Relaxed structures: I-42d CuInSe2(110) on Fm-3m PbF2(110)

1 cell of CuInSe2(110) on 2 of PbF2(110), with [1-1-1] along [1-1-2]; the film is strained by +1.9% and +1.5% in the plane and −1.4% along its normal. The learned potential PET-MAD placed the film on the substrate, for up to three pairs of terminations. DFT then relaxed up to 6 Å on each side of the interface, with the rest of the substrate held and the rest of the film rigid, and the same atoms of each slab alone.

The interface (11 Cu, 36 F, 11 In, 18 Pb and 22 Se atoms), relaxed in r2SCAN+rVV10:
98
Lattice="4.1675 5.8937 0 -4.1675 5.8937 0 0 0 53.76" pbc="T T F"
F -2.084 4.497 7.432
F 2.084 4.497 7.432
Pb -0.018 5.891 7.39
Pb 4.15 5.891 7.39
F -2.082 7.282 7.454
F 2.085 7.282 7.454
F -0.001 1.4 9.295
Pb 2.08 2.947 9.271
F -0.004 4.49 9.29
F -0.001 7.294 9.295
Pb 2.08 8.841 9.271
F -0.004 10.384 9.29
F -2.081 4.43 11.501
F 2.087 4.43 11.501
Pb -0.005 5.891 11.515
Pb 4.163 5.891 11.515
F -2.084 7.351 11.508
F 2.083 7.351 11.508
F 0 1.473 13.573
Pb -2.084 2.947 13.573
Pb 2.084 2.947 13.573
F 0 4.42 13.573
F 0 7.367 13.573
F 0 10.314 13.573
Pb 0 0 15.656
F -2.084 4.42 15.656
F 2.084 4.42 15.656
Pb 0 5.894 15.656
F -2.084 7.367 15.656
F 2.084 7.367 15.656
F 0 1.473 17.74
Pb -2.084 2.947 17.74
Pb 2.084 2.947 17.74
F 0 4.42 17.74
F 0 7.367 17.74
F 0 10.314 17.74
F -2.083 4.443 19.788
F 2.085 4.446 19.788
Pb 0.002 5.877 19.82
F -2.088 7.371 19.848
Pb 0 11.774 19.801
F 2.089 7.417 19.871
F -0.072 1.452 21.929
F 0.009 4.436 21.891
F 0.077 7.351 21.938
Pb 2.094 8.806 21.916
F -0.006 10.354 21.902
Pb -2.087 8.778 21.969
F -2.092 6.842 23.387
F 2.105 7.149 23.722
Pb 4.105 5.841 23.882
Pb 0.055 5.904 23.923
F 2.077 4.308 24.016
F -2.062 4.278 24.272
Se 0.211 2.338 25.93
Se -0.227 8.151 25.951
In -2.142 3.345 26.175
Cu 2.131 3.727 26.199
Se 1.99 5.387 27.833
Cu -0.018 6.772 27.892
In 0.111 0.783 28.021
Se -1.894 5.214 28.015
Se 0.147 8.218 29.836
In 2.125 3.78 29.93
Cu -2.051 3.754 29.953
Se -0.072 2.339 30.107
Se -2.17 5.264 31.852
Cu 0.035 0.809 31.972
In 0.036 6.703 31.971
Se 2.242 5.263 32.094
Se 0.16 2.317 33.867
In -2.047 3.755 33.989
Cu 2.12 3.757 33.99
Se -0.087 8.21 34.109
Se 1.998 5.264 35.885
In 0.036 0.809 36.005
Cu 0.035 6.703 36.005
Se -1.925 5.263 36.127
Se 0.16 8.211 37.9
Cu -2.048 3.757 38.024
In 2.12 3.755 38.022
Se -0.087 2.316 38.142
Se -2.17 5.264 39.919
Cu 0.035 0.809 40.038
In 0.036 6.703 40.038
Se 2.242 5.263 40.161
Se 0.16 2.315 41.921
In -2.019 3.773 42.063
Cu 2.108 3.768 42.096
Se -0.072 8.242 42.165
Se 1.904 5.349 43.936
In -0.017 0.766 44.047
Se -1.91 5.34 44.161
Cu -0.015 6.963 44.229
In 2.254 3.279 45.444
Cu -2.082 3.37 45.456
Se -0.045 2.293 46.145
Se 0.215 8.133 46.29

The strained slab of I-42d CuInSe2(110) alone (11 Cu, 11 In and 22 Se atoms), relaxed in r2SCAN+rVV10:
44
Lattice="4.1675 5.8937 0 -4.1675 5.8937 0 0 0 33.6" pbc="T T F"
Se -0.164 8.111 6.522
Se 0.108 2.281 6.658
Cu 2.136 3.343 7.341
In -2.198 3.255 7.351
Se 1.978 5.31 8.644
Cu 0.086 6.916 8.565
In 0.081 0.747 8.751
Se -1.841 5.318 8.87
Se 0.143 8.211 10.633
Cu -2.042 3.745 10.711
In 2.089 3.742 10.745
Se -0.096 2.284 10.882
Se -2.175 5.236 12.647
Cu 0.03 0.781 12.767
In 0.031 6.674 12.766
Se 2.237 5.235 12.889
Se 0.155 2.289 14.662
In -2.052 3.727 14.784
Cu 2.115 3.728 14.786
Se -0.092 8.181 14.904
Se 1.992 5.236 16.68
In 0.031 0.781 16.8
Cu 0.03 6.675 16.8
Se -1.931 5.235 16.922
Se 0.155 8.183 18.695
Cu -2.053 3.728 18.819
In 2.115 3.727 18.817
Se -0.092 2.288 18.937
Se -2.175 5.236 20.714
Cu 0.03 0.781 20.834
In 0.031 6.674 20.833
Se 2.237 5.235 20.956
Se 0.155 2.287 22.716
In -2.024 3.745 22.858
Cu 2.103 3.739 22.891
Se -0.077 8.214 22.96
Se 1.899 5.32 24.731
In -0.022 0.738 24.842
Se -1.915 5.312 24.956
Cu -0.02 6.934 25.024
In 2.249 3.251 26.24
Cu -2.087 3.342 26.251
Se -0.05 2.264 26.94
Se 0.21 8.105 27.085
